Relaxed point defects in Nb5BSi3 (P63/mcm)

Each is one defect in a periodic cell, named by the atoms that it adds and removes. Nearby atoms may have rearranged, and its site needn't be the most stable one. Unless it was free, the lattice is the bulk crystal's, which may come from another functional.

One interstitial H atom (B4HNb20Si12), relaxed in r2SCAN with the lattice free:
37
Lattice="-3.815 -6.6119 -0.0077 7.6362 -0.0035 -0.0064 -0.0093 0.0183 10.5865" pbc="T T T"
Nb 2.872 -4.999 1.29
Si -2.278 -3.96 1.304
Si 1.542 -2.661 1.284
Nb -0.924 -1.617 1.346
Nb 1.883 -0.005 1.301
Si 0.724 -6.583 1.397
B -3.805 -6.603 2.64
Nb 0.005 -4.379 2.62
Nb 3.818 -2.217 2.619
Nb -2.861 -4.971 3.938
Si 2.289 -3.954 3.947
Si -1.528 -2.647 3.945
Si 3.083 0.003 3.923
Nb 1.942 -6.603 3.956
Nb 0.962 -1.63 3.954
Nb 0.001 -4.41 5.258
Nb 3.83 -2.204 5.26
B 0.021 0.01 5.266
Nb 2.891 -4.975 6.568
Si -2.269 -3.948 6.61
Si 1.541 -2.66 6.568
Nb -0.929 -1.634 6.566
Nb 1.898 0.006 6.59
Si 4.578 -0.008 6.577
Nb 0.039 -4.431 7.892
Nb 3.801 -2.204 7.9
B 0.012 0.005 7.892
Si -1.521 -2.709 9.077
Nb -2.873 -4.98 9.232
Si 2.288 -3.953 9.24
Nb 0.928 -1.633 9.23
Si 3.071 0.003 9.233
Nb 5.774 0.004 9.197
H 5.507 -1.406 10.457
Nb -0.015 -4.397 10.55
Nb 3.811 -2.201 10.556
B -0.005 0.006 10.562
